Relaxed structures from a DFT study of interstitial C near the interface of SiO2 on the polar faces of 4H-SiC

They can include metastable forms and reference structures, such as a clean host or a free molecule. Learned potentials proposed many of the starting structures, and made any amorphous part.

A periodic cell (C92H8O63Si120, charge -2), relaxed in HSE06:
283
Lattice="11.0972 0 0 -0.4268 11.089 0 -0.8096 0.6209 25.9901" pbc="T T T"
C 4.112 4.665 0.554
C 3.168 7.626 0.641
C 4.975 1.674 0.652
C 0.989 5.307 0.72
C 6.24 6.884 0.691
C 8.326 9.078 0.736
C 10.914 0.143 0.794
C 8.002 1.045 0.776
C 1.943 2.406 0.778
C 10.043 3.062 0.824
C 7.083 3.896 0.825
C 5.345 9.835 0.779
C 2.377 10.566 0.76
C 9.215 6.068 0.883
C 0.212 8.315 0.851
Si 3.69 2.961 1.228
Si 2.804 5.85 1.163
Si 5.768 5.148 1.267
Si 4.903 8.08 1.254
Si 7.064 10.337 1.29
Si 4.082 11.073 1.343
Si 1.53 0.682 1.376
Si 6.628 2.195 1.361
Si 0.646 3.591 1.387
Si 8.765 4.325 1.443
Si -0.184 6.599 1.448
Si 7.894 7.352 1.371
Si 1.945 8.826 1.354
Si 10.027 9.531 1.4
Si 9.675 1.376 1.523
C 2.766 5.854 3.149
C 3.65 2.91 3.188
C 5.764 5.132 3.21
C 4.904 8.079 3.192
C 7.057 10.323 3.215
C 4.067 11.051 3.243
C 1.508 0.682 3.272
C 6.623 2.162 3.26
C 0.649 3.621 3.28
C 8.764 4.361 3.312
C -0.194 6.584 3.312
C 7.909 7.34 3.262
C 1.929 8.823 3.257
C 10.03 9.543 3.287
C 9.633 1.398 3.362
Si 5.337 3.409 3.839
Si 2.373 4.138 3.823
Si 4.473 6.353 3.804
Si 6.606 8.579 3.827
Si 3.639 9.315 3.845
Si 6.194 0.442 3.863
Si 3.221 1.196 3.855
Si 0.245 1.907 3.922
Si 8.322 2.64 3.905
Si 10.475 4.855 3.901
Si 7.459 5.61 3.86
Si 1.527 7.085 3.855
Si 9.611 7.82 3.894
Si 0.652 10.044 3.885
Si 8.749 10.761 3.908
C 2.362 4.136 5.748
C 4.471 6.357 5.731
C 6.604 8.576 5.742
C 6.186 0.428 5.765
C 3.205 1.182 5.771
C 0.222 1.908 5.806
C 8.315 2.64 5.791
C 5.333 3.394 5.755
C 10.464 4.861 5.787
C 7.462 5.609 5.762
C 1.511 7.087 5.761
C 9.605 7.821 5.785
C 3.629 9.315 5.759
C 0.64 10.045 5.789
C 8.74 10.765 5.795
Si 1.502 0.681 6.402
Si 9.597 1.405 6.385
Si 6.6 2.149 6.376
Si 3.632 2.904 6.381
Si 0.661 3.64 6.38
Si 8.745 4.373 6.371
Si 5.745 5.125 6.353
Si 2.781 5.856 6.376
Si -0.197 6.591 6.37
Si 7.88 7.341 6.358
Si 4.899 8.077 6.362
Si 1.927 8.811 6.381
Si 10.029 9.544 6.398
Si 7.028 10.287 6.392
Si 4.053 11.035 6.384
C 5.734 5.125 8.247
C 7.87 7.346 8.242
C 1.489 0.683 8.299
C 9.587 1.402 8.264
C 6.589 2.137 8.267
C 3.623 2.897 8.291
C 0.654 3.639 8.266
C 8.74 4.369 8.258
C 2.769 5.853 8.284
C -0.203 6.594 8.253
C 4.894 8.076 8.268
C 1.917 8.81 8.282
C 10.021 9.548 8.29
C 7.022 10.291 8.292
C 4.043 11.032 8.291
Si 10.048 3.117 8.846
Si 6.997 3.87 8.832
Si 9.17 6.128 8.821
Si 7.881 0.93 8.912
Si 4.889 1.663 8.937
Si 1.919 2.413 8.922
Si 4.041 4.62 8.914
Si 1.061 5.358 8.906
Si 6.17 6.843 8.883
Si 3.196 7.577 8.91
Si 0.207 8.313 8.897
Si 8.303 9.058 8.899
Si 5.315 9.795 8.917
Si 2.34 10.534 8.911
Si -0.656 11.278 8.905
C 10.051 3.104 10.71
C 6.98 3.858 10.687
C 9.161 6.131 10.672
C 7.876 0.934 10.827
C 1.907 2.42 10.831
C 4.036 4.619 10.826
C 1.05 5.353 10.819
C 6.163 6.841 10.784
C 3.191 7.578 10.821
C 0.193 8.306 10.791
C 8.293 9.057 10.797
C 5.306 9.794 10.825
C 2.325 10.534 10.802
C -0.67 11.285 10.8
C 4.878 1.66 10.872
Si 8.73 4.364 11.086
Si 1.47 0.686 11.402
Si 9.584 1.436 11.448
Si 6.602 2.174 11.449
Si 0.601 3.631 11.45
Si 5.768 5.103 11.385
Si 2.761 5.853 11.447
Si -0.26 6.571 11.39
Si 7.879 7.309 11.38
Si 1.894 8.81 11.413
Si 10.01 9.553 11.389
Si 7.015 10.291 11.434
Si 3.598 2.911 11.499
Si 4.896 8.07 11.457
Si 4.016 11.007 11.475
C 8.728 4.346 12.811
C 1.464 0.686 13.26
C 5.808 5.091 13.267
C -0.296 6.54 13.293
C 7.89 7.277 13.276
C 1.866 8.806 13.288
C 10.004 9.566 13.258
C 7.005 10.29 13.324
C 9.572 1.461 13.426
C 6.609 2.185 13.387
C 0.551 3.633 13.4
C 2.771 5.867 13.353
C 4.905 8.063 13.4
C 4.001 10.986 13.395
C 3.569 2.93 13.466
Si 10.183 4.8 13.837
Si 7.628 5.444 13.786
Si 9.583 7.823 13.839
Si 8.345 2.89 13.87
Si 4.54 6.306 13.915
Si 1.409 7.081 13.886
Si 6.648 8.534 13.946
Si 0.604 10.055 13.877
Si 8.715 10.783 13.921
Si 6.147 0.435 13.963
Si 3.145 1.153 13.962
Si 0.213 1.881 13.985
Si 5.335 3.425 13.96
Si 2.226 4.207 14.038
Si 3.54 9.221 14.033
C 8.712 4.416 15.127
H 1.247 7.157 15.332
O 4.757 6.17 15.543
O 9.518 7.954 15.469
O 0.644 10.222 15.52
O 8.714 10.517 15.549
O 5.987 0.429 15.574
O 2.925 1.025 15.59
O 0.41 1.668 15.644
O 5.488 3.644 15.588
O 1.935 4.503 15.646
O 6.966 8.566 15.574
O 3.3 8.938 15.648
Si 8.457 9.008 16.113
Si 1.499 0.548 16.221
H 8.693 4.455 16.212
Si 5.129 4.921 16.516
Si 6.122 0.756 17.139
H 10.335 1.813 17.054
Si 2.336 5.139 17.094
O 2.396 6.754 17.077
Si 3.018 8.253 17.112
O 7.364 1.77 17.271
O 3.813 4.561 17.375
O 4.797 1.486 17.727
O 6.186 5.301 17.662
O 8.687 8.948 17.678
O 4.455 8.205 17.826
O 1.172 11.493 17.819
O 9.93 1.556 17.889
O 5.964 10.42 17.864
O 2.005 9.103 18.038
Si 8.513 2.142 18.344
O 1.437 4.606 18.318
O 8.581 3.764 18.465
O 8.826 6.461 18.633
Si 5.492 9.094 18.672
Si 8.303 7.972 18.905
Si 1.414 10.312 18.944
O 6.699 8.088 19.026
Si 4.448 2.229 19.137
O 2.894 2.635 19.269
Si 5.771 5.048 19.255
O 5.391 3.491 19.394
Si 8.579 5.065 19.435
O 0.003 9.989 19.638
O 8.082 1.399 19.708
Si 1.771 3.727 19.669
H 4.714 5.938 19.72
O 4.809 9.585 20.029
O 0.402 2.989 20.116
O 7.123 5.241 20.115
O 8.982 8.55 20.223
O 2.445 10.648 20.159
O 4.863 1.171 20.262
O 9.684 4.838 20.563
Si 3.983 10.784 20.715
Si 10.017 9.643 20.797
O 2.261 4.652 20.908
Si 8.578 1.113 21.221
Si -0.648 3.569 21.229
O 9.172 10.944 21.239
O 9.403 2.432 21.654
O 0.947 6.643 21.947
O -0.358 8.947 22.043
O 7.274 0.88 22.14
Si 1.506 5.15 22.297
O 4.426 10.76 22.26
O 0.206 4.148 22.448
Si 0.004 7.594 22.848
Si 5.592 11.541 23.102
O 9.771 6.716 23.201
O 2.24 5.002 23.678
O 5.315 1.668 23.857
C 3.397 7.258 23.923
O 4.528 8.227 23.991
O 8.782 4.409 24.124
O 9.832 2.073 24.348
O 4.207 3.875 24.285
O 0.653 8.028 24.256
O 7.049 8.256 24.338
O 2.374 9.938 24.346
O 6.207 10.636 24.277
O 2.788 1.508 24.359
Si 3.712 5.504 24.442
O 5.483 5.885 24.426
O 8.789 10.471 24.366
O 0.101 11.307 24.353
Si 9.529 5.817 24.512
Si 4.139 2.366 24.729
Si 2.22 8.321 24.694
Si 5.678 7.439 24.783
Si 7.417 9.739 24.859
Si 1.628 11.252 24.887
Si 9.741 11.682 24.919
Si 8.822 3.107 25.091
O -0.144 5.633 25.311
O 7.514 2.093 25.388
O 8.505 6.632 25.449
H 1.065 3.05 25.672
H 6.287 4.538 25.718
H -0.604 8.883 25.748
H 4.513 10.46 25.676

A periodic cell (C183H16O126Si240, charge +2), relaxed in HSE06:
565
Lattice="10.6704 11.089 0 -11.524 11.089 0 -0.8096 0.6209 25.9901" pbc="T T T"
C 3.633 15.724 0.506
C 4.038 4.628 0.578
C 6.365 6.832 0.607
C -7.929 7.638 0.626
C 3.223 7.57 0.608
C 4.526 12.72 0.637
C 0.954 5.311 0.739
C -4.944 6.868 0.698
C -2.813 9.032 0.703
C 8.33 9.09 0.713
C 2.359 10.53 0.747
C 7.567 12.148 0.748
C -6.552 12.742 0.672
C 0.525 16.395 0.739
C 1.913 2.407 0.795
C -1.08 3.086 0.832
C -4.056 3.901 0.78
C -1.918 6.097 0.831
C 0.211 8.282 0.811
C -5.777 9.822 0.792
C 5.353 9.82 0.761
C -8.748 10.593 0.77
C -0.644 11.189 0.765
C 10.473 11.266 0.793
C -3.536 12.123 0.751
C 1.48 13.46 0.752
C -1.492 14.136 0.787
C -4.457 14.958 0.777
C -0.229 19.407 0.795
C -2.366 17.136 0.876
Si 2.731 5.837 1.232
Si 4.966 8.077 1.248
Si 3.218 13.985 1.236
Si 2.333 16.949 1.161
Si -6.216 8.091 1.337
Si -9.179 8.844 1.349
Si -4.047 10.319 1.291
Si 7.063 10.359 1.304
Si -7.877 13.967 1.304
Si -5.734 16.201 1.281
Si 5.312 16.225 1.295
Si 0.612 3.593 1.418
Si -2.36 4.346 1.415
Si -3.251 7.334 1.366
Si 1.923 8.806 1.351
Si -1.1 9.492 1.384
Si 4.066 11.038 1.358
Si -7.034 11.052 1.381
Si 1.062 11.734 1.373
Si -10.025 11.78 1.422
Si -4.896 13.249 1.389
Si 6.186 13.276 1.352
Si 0.199 14.655 1.391
Si -0.626 17.698 1.419
Si -1.49 20.65 1.393
Si -1.443 1.4 1.531
Si -0.229 6.593 1.465
Si -1.864 12.436 1.51
Si -2.766 15.366 1.451
Si -3.589 18.49 1.471
C 2.758 5.844 3.146
C 2.323 16.934 3.111
C -3.221 7.328 3.243
C -6.214 8.076 3.217
C 4.923 8.054 3.152
C -9.183 8.817 3.232
C 1.931 8.793 3.225
C -4.049 10.314 3.201
C 7.053 10.323 3.204
C 4.058 11.032 3.23
C 1.064 11.75 3.249
C 6.181 13.247 3.234
C -7.883 13.989 3.199
C 3.207 13.985 3.157
C -5.769 16.21 3.172
C 5.305 16.206 3.193
C 0.633 3.618 3.285
C -2.357 4.371 3.278
C -0.213 6.577 3.308
C -1.082 9.518 3.26
C -7.044 11.043 3.254
C -10.03 11.772 3.288
C -1.901 12.473 3.338
C -4.907 13.241 3.257
C 0.207 14.698 3.258
C -2.775 15.434 3.292
C -0.662 17.672 3.269
C -3.62 18.434 3.291
C -1.5 20.634 3.267
C -1.48 1.403 3.355
Si 4.467 6.345 3.815
Si -4.501 8.575 3.848
Si 3.635 9.299 3.842
Si 4.893 14.481 3.845
Si 1.929 15.215 3.82
Si 4.026 17.434 3.822
Si 1.077 18.168 3.842
Si 0.226 1.905 3.946
Si 2.35 4.125 3.852
Si -0.647 4.85 3.912
Si -3.659 5.604 3.866
Si 1.503 7.073 3.871
Si -1.513 7.807 3.901
Si 6.601 8.592 3.854
Si -7.478 9.311 3.874
Si -10.457 10.042 3.9
Si 0.636 10.022 3.878
Si -2.356 10.745 3.909
Si 8.744 10.768 3.918
Si -5.337 11.515 3.881
Si 5.758 11.529 3.868
Si -8.318 12.268 3.891
Si 2.776 12.265 3.854
Si -0.195 12.979 3.923
Si -3.206 13.708 3.918
Si 7.88 13.735 3.904
Si -6.191 14.478 3.858
Si -1.061 15.935 3.899
Si -4.067 16.685 3.873
Si -1.91 18.922 3.919
C 2.355 4.128 5.747
C 4.468 6.347 5.714
C -4.503 8.569 5.74
C 6.596 8.572 5.738
C 3.626 9.298 5.737
C -6.195 14.478 5.747
C 4.894 14.472 5.739
C 1.927 15.215 5.725
C -4.071 16.689 5.748
C 4.03 17.435 5.722
C 1.071 18.165 5.734
C 0.212 1.902 5.81
C -0.647 4.852 5.781
C -3.652 5.601 5.75
C 1.503 7.074 5.752
C -1.507 7.809 5.775
C -7.482 9.308 5.762
C -10.464 10.037 5.784
C 0.635 10.027 5.766
C -2.362 10.754 5.781
C 8.734 10.759 5.788
C -5.343 11.508 5.763
C 5.753 11.511 5.752
C -8.326 12.265 5.777
C 2.769 12.26 5.75
C -0.212 12.986 5.79
C -3.213 13.719 5.782
C 7.877 13.726 5.777
C -1.069 15.944 5.768
C -1.924 18.906 5.782
Si 0.648 3.633 6.397
Si -2.366 4.366 6.383
Si 2.774 5.847 6.389
Si -0.21 6.581 6.381
Si -3.228 7.331 6.37
Si -6.207 8.068 6.376
Si 4.894 8.068 6.375
Si -9.181 8.8 6.394
Si 1.921 8.798 6.387
Si -1.076 9.531 6.403
Si -4.072 10.278 6.405
Si 7.023 10.286 6.404
Si -7.049 11.026 6.405
Si 4.048 11.025 6.385
Si -10.031 11.763 6.421
Si 1.068 11.756 6.402
Si -1.931 12.481 6.393
Si 9.16 12.491 6.398
Si -4.927 13.227 6.39
Si 6.166 13.232 6.383
Si -7.898 13.986 6.402
Si 3.196 13.981 6.384
Si 0.226 14.718 6.381
Si -2.783 15.451 6.38
Si -5.784 16.206 6.368
Si 5.307 16.203 6.363
Si 2.342 16.934 6.38
Si -0.63 17.671 6.379
Si -3.649 18.424 6.369
Si -1.501 20.631 6.416
C -5.368 5.114 8.24
C -0.206 6.584 8.248
C -3.231 7.335 8.238
C -2.786 15.45 8.248
C -5.792 16.205 8.242
C -0.632 17.674 8.246
C -3.656 18.426 8.236
C 0.652 3.631 8.266
C -2.362 4.36 8.253
C 2.768 5.845 8.279
C -6.206 8.065 8.264
C 4.892 8.065 8.261
C -9.184 8.798 8.278
C 1.916 8.799 8.271
C -1.078 9.537 8.28
C -4.076 10.282 8.289
C 7.019 10.283 8.287
C -7.055 11.022 8.292
C 4.04 11.02 8.277
C -10.038 11.762 8.3
C 1.059 11.76 8.285
C -1.939 12.48 8.257
C 9.155 12.483 8.262
C -4.937 13.218 8.263
C 6.158 13.217 8.258
C -7.902 13.978 8.291
C 3.192 13.975 8.277
C 0.224 14.719 8.252
C 2.336 16.933 8.272
C -1.506 20.629 8.289
Si -1.93 6.118 8.829
Si -1.477 14.196 8.849
Si -4.527 14.949 8.839
Si 6.567 14.949 8.838
Si -2.355 17.207 8.826
Si -1.052 3.109 8.856
Si 1.059 5.349 8.917
Si -4.929 6.832 8.891
Si -7.903 7.566 8.918
Si 3.195 7.568 8.918
Si 0.205 8.303 8.902
Si -2.794 9.047 8.906
Si -5.783 9.784 8.927
Si 5.313 9.786 8.922
Si -8.759 10.523 8.922
Si 2.338 10.523 8.912
Si -11.756 11.271 8.918
Si -0.657 11.267 8.909
Si -3.643 12.008 8.92
Si 7.452 12.011 8.921
Si -6.635 12.742 8.949
Si 4.46 12.741 8.938
Si -9.607 13.493 8.934
Si 1.489 13.49 8.921
Si -7.484 15.7 8.925
Si 3.611 15.698 8.915
Si 0.632 16.436 8.911
Si -5.354 17.923 8.892
Si -0.222 19.392 8.906
Si -3.222 20.139 8.908
C -1.043 3.093 10.711
C -1.933 6.121 10.672
C -1.47 14.183 10.704
C -4.54 14.938 10.684
C 6.556 14.935 10.684
C -2.36 17.211 10.669
C 1.054 5.343 10.82
C -4.93 6.83 10.782
C -7.903 7.567 10.818
C 3.195 7.567 10.818
C 0.197 8.295 10.787
C -2.8 9.045 10.795
C -5.786 9.783 10.825
C 5.31 9.783 10.82
C -8.768 10.524 10.805
C 2.327 10.523 10.794
C -11.764 11.276 10.802
C -0.666 11.274 10.793
C -3.644 12.013 10.823
C 7.452 12.012 10.826
C -9.613 13.499 10.833
C 1.482 13.498 10.821
C -7.483 15.699 10.825
C 3.612 15.697 10.817
C 0.626 16.431 10.813
C -5.356 17.92 10.782
C -0.231 19.384 10.79
C -3.228 20.135 10.796
C -6.642 12.739 10.871
C 4.453 12.738 10.862
Si -2.365 4.354 11.092
Si -2.79 15.444 11.091
Si -5.326 5.092 11.387
Si -0.257 6.561 11.398
Si -3.215 7.299 11.388
Si -9.199 8.799 11.42
Si 1.897 8.799 11.416
Si -1.082 9.542 11.393
Si -4.076 10.28 11.44
Si 7.019 10.28 11.441
Si -10.051 11.765 11.412
Si 1.046 11.764 11.402
Si -5.751 16.183 11.391
Si 2.338 16.931 11.45
Si -0.683 17.65 11.396
Si -3.641 18.388 11.388
Si -1.51 20.632 11.397
Si -1.511 1.426 11.458
Si 0.604 3.622 11.46
Si 2.765 5.843 11.456
Si -6.196 8.059 11.464
Si 4.901 8.06 11.464
Si -7.074 10.997 11.484
Si 4.019 10.996 11.473
Si -1.936 12.515 11.451
Si -4.917 13.254 11.453
Si 6.177 13.252 11.452
Si -7.922 13.99 11.506
Si 3.173 13.99 11.495
Si 0.178 14.71 11.452
C -2.363 4.335 12.814
C -2.787 15.426 12.812
C -5.284 5.079 13.265
C -0.289 6.53 13.296
C -3.2 7.267 13.28
C -9.222 8.795 13.291
C 1.874 8.793 13.288
C -1.084 9.556 13.259
C -4.081 10.28 13.324
C 7.013 10.277 13.327
C -10.052 11.765 13.266
C 1.045 11.765 13.255
C -5.708 16.169 13.269
C 2.353 16.945 13.35
C -0.714 17.618 13.293
C -3.625 18.355 13.279
C -1.512 20.645 13.263
C -1.52 1.45 13.43
C 0.558 3.623 13.407
C 2.78 5.856 13.358
C -6.182 8.053 13.402
C 4.915 8.051 13.402
C -7.082 10.978 13.404
C 4.008 10.974 13.387
C -1.944 12.541 13.421
C -4.905 13.266 13.382
C 6.188 13.261 13.384
C 0.133 14.713 13.398
C -7.945 14.009 13.465
C 3.15 14.009 13.453
Si -0.909 4.79 13.842
Si -3.464 5.434 13.788
Si -1.506 7.813 13.843
Si -1.332 15.879 13.839
Si -3.887 16.523 13.789
Si -1.931 18.9 13.843
Si -2.748 2.879 13.873
Si -6.55 6.296 13.914
Si 4.549 6.294 13.922
Si 1.416 7.07 13.892
Si -10.484 10.043 13.882
Si 0.614 10.044 13.876
Si -2.371 10.775 13.922
Si 8.723 10.772 13.929
Si -3.17 13.969 13.87
Si 0.991 18.158 13.89
Si 0.218 1.871 13.992
Si 2.238 4.194 14.042
Si -4.438 8.525 13.954
Si 6.659 8.522 13.955
Si -7.546 9.213 14.034
Si 3.55 9.209 14.03
Si -5.359 11.517 13.966
Si 5.725 11.51 13.959
Si -8.368 12.234 13.966
Si 2.729 12.234 13.951
Si -0.206 12.961 13.981
Si -6.179 14.502 13.96
Si 4.914 14.501 13.955
Si 1.811 15.284 14.034
C -2.383 4.406 15.128
C -2.804 15.493 15.128
H 1.257 7.143 15.34
H 0.832 18.229 15.336
O -6.33 6.156 15.543
O -1.565 7.948 15.473
O -10.436 10.209 15.526
O 0.665 10.214 15.519
O -1.991 19.028 15.473
O 4.774 6.154 15.552
O -4.114 8.564 15.583
O 6.982 8.553 15.585
O 3.321 8.918 15.647
O -2.367 10.516 15.552
O 8.725 10.505 15.558
O -5.475 11.529 15.581
O 5.556 11.495 15.57
O -8.584 12.112 15.595
O 2.519 12.116 15.581
O -0.006 12.748 15.641
O -6.02 14.714 15.59
O 5.065 14.713 15.585
O 1.539 15.577 15.648
O 0.414 1.653 15.652
O 1.969 4.479 15.658
O -7.776 8.935 15.651
Si -2.62 9.007 16.115
Si -3.047 20.083 16.119
H -2.4 4.448 16.213
Si -10.01 11.627 16.217
Si 1.094 11.635 16.204
H -2.819 15.535 16.213
Si -6.366 15.992 16.517
Si 4.724 15.995 16.508
H -0.748 1.749 17.058
Si 2.372 5.119 17.098
O 2.418 6.733 17.099
Si -8.042 8.244 17.108
Si 3.05 8.23 17.105
Si -5.337 11.842 17.144
Si 5.72 11.819 17.127
H -1.145 12.853 17.057
Si 1.944 16.225 17.084
O 1.998 17.838 17.085
O 6.951 12.851 17.245
O -4.102 12.861 17.327
O -7.673 15.641 17.401
O 3.418 15.644 17.392
O -4.877 5.281 17.651
O -2.375 8.956 17.686
O -6.668 12.57 17.733
O -5.292 16.356 17.664
O -2.8 20.016 17.69
O -6.598 8.193 17.818
O 4.49 8.181 17.826
O -9.905 11.486 17.82
O 1.21 11.497 17.806
O 4.402 12.53 17.763
O -1.154 1.534 17.908
O -5.082 10.418 17.88
O 6.013 10.4 17.863
O -1.52 12.642 17.921
O 2.041 9.086 18.038
O -9.044 9.093 18.056
O 1.478 4.572 18.336
Si 8.094 13.221 18.316
O 1.05 15.694 18.326
Si -2.932 13.231 18.372
O -2.491 3.752 18.459
O -2.843 14.85 18.53
O -2.219 6.466 18.642
Si -5.558 9.079 18.658
Si 5.539 9.069 18.653
O -2.632 17.537 18.699
Si -2.748 7.977 18.907
Si -9.641 10.311 18.933
Si 1.446 10.31 18.907
Si -3.17 19.05 18.922
O -4.351 8.084 19.049
Si -7.023 13.303 19.133
O -4.777 19.165 19.056
Si -5.291 5.035 19.237
Si 4.076 13.303 19.153
Si -5.703 16.126 19.25
O -8.595 13.651 19.271
O 2.523 13.719 19.308
Si -2.496 5.062 19.409
O -6.126 14.586 19.44
O 5.017 14.563 19.411
Si -2.886 16.145 19.494
Si 1.797 3.639 19.632
O 0.036 10.009 19.624
O 7.637 12.489 19.691
Si 1.417 14.829 19.656
H -6.741 17.04 19.722
H 4.32 17.008 19.713
O -0.373 21.083 19.662
O -3.343 12.516 19.765
O -6.25 9.558 20.027
O 4.848 9.564 20.019
O 0.418 2.935 20.119
O -3.942 5.243 20.107
O 2.469 10.633 20.145
O -4.361 16.305 20.144
O -2.059 8.545 20.242
O -8.611 10.652 20.161
O 0.062 14.123 20.193
O -6.593 12.254 20.274
O 4.468 12.255 20.313
O -2.48 19.62 20.254
O -1.389 4.817 20.55
Si -7.066 10.774 20.678
Si 4.004 10.761 20.671
O -1.814 15.932 20.683
Si -1.028 9.656 20.777
Si -1.475 20.755 20.787
O 2.304 4.525 20.933
O 1.933 15.79 20.892
Si -0.674 3.515 21.18
O 9.168 10.942 21.231
Si 8.136 12.183 21.184
O -1.861 10.936 21.309
Si -2.85 12.221 21.261
Si -0.986 14.682 21.297
O -1.72 2.409 21.663
O -1.993 13.516 21.743
O 1.009 6.591 21.814
O 0.494 17.784 21.826
O -0.238 8.962 22.024
O 6.842 11.93 22.135
O -0.746 20.134 22.102
Si 1.434 5.069 22.182
O -6.615 10.733 22.243
O 4.415 10.674 22.249
O -4.172 12.009 22.19
Si 1.155 16.348 22.201
O 0.17 4.1 22.435
O -0.077 15.306 22.516
Si 0.108 7.574 22.726
Si -0.318 18.768 22.807
Si 5.566 11.511 23.04
Si -5.474 11.559 23.056
O -1.216 6.772 23.199
O -1.701 17.979 23.298
O 2.039 16.614 23.538
O 2.131 5.113 23.649
O 4.845 12.704 23.829
O -6.234 12.766 23.81
O -5.973 17.559 23.938
C 4.275 6.618 24.147
O 1.029 7.845 24.055
O 3.791 7.78 24.084
O -2.73 15.5 24.086
O 0.656 19.062 24.074
O -2.387 4.532 24.182
O 3.595 14.779 24.211
O -4.293 19.541 24.158
O -6.055 5.993 24.312
O -7.199 8.181 24.27
O -4.463 8.277 24.279
O 2.438 9.975 24.346
O -8.711 10.153 24.345
O -2.386 10.374 24.347
O 6.118 10.632 24.287
O -4.94 10.694 24.306
O 8.751 10.682 24.332
O -11.024 11.403 24.343
O 2.272 12.552 24.337
O -1.715 13.101 24.341
O -7.257 14.942 24.342
O -1.219 2.231 24.373
O 0.04 11.172 24.35
O -8.801 12.752 24.391
Si -2.049 16.929 24.445
Si -1.577 5.916 24.512
Si 3.218 16.268 24.604
Si 3.318 5.076 24.712
Si 3.666 13.287 24.74
Si -5.807 7.521 24.818
Si 2.305 8.443 24.779
Si -8.681 8.593 24.768
Si -3.8 9.689 24.836
Si 7.438 9.923 24.843
Si -7.351 13.376 24.772
Si 1.552 11.234 24.896
Si -9.528 11.4 24.919
Si -1.428 11.594 24.894
Si 9.737 11.831 24.925
Si -4.983 18.384 25.002
Si -2.298 3.192 25.102
Si -2.705 14.162 25.065
O -0.162 5.691 25.326
O -0.716 16.903 25.342
O -2.563 6.852 25.392
O -4.055 13.21 25.362
O 7.092 13.205 25.362
O -3.441 17.595 25.356
H 0.593 14.086 25.647
H 1.024 3.028 25.691
H -4.828 4.522 25.675
H -0.645 8.846 25.709
H -6.616 10.458 25.69
H 4.542 10.486 25.661
H -5.231 15.49 25.677
H -1.047 20.015 25.689
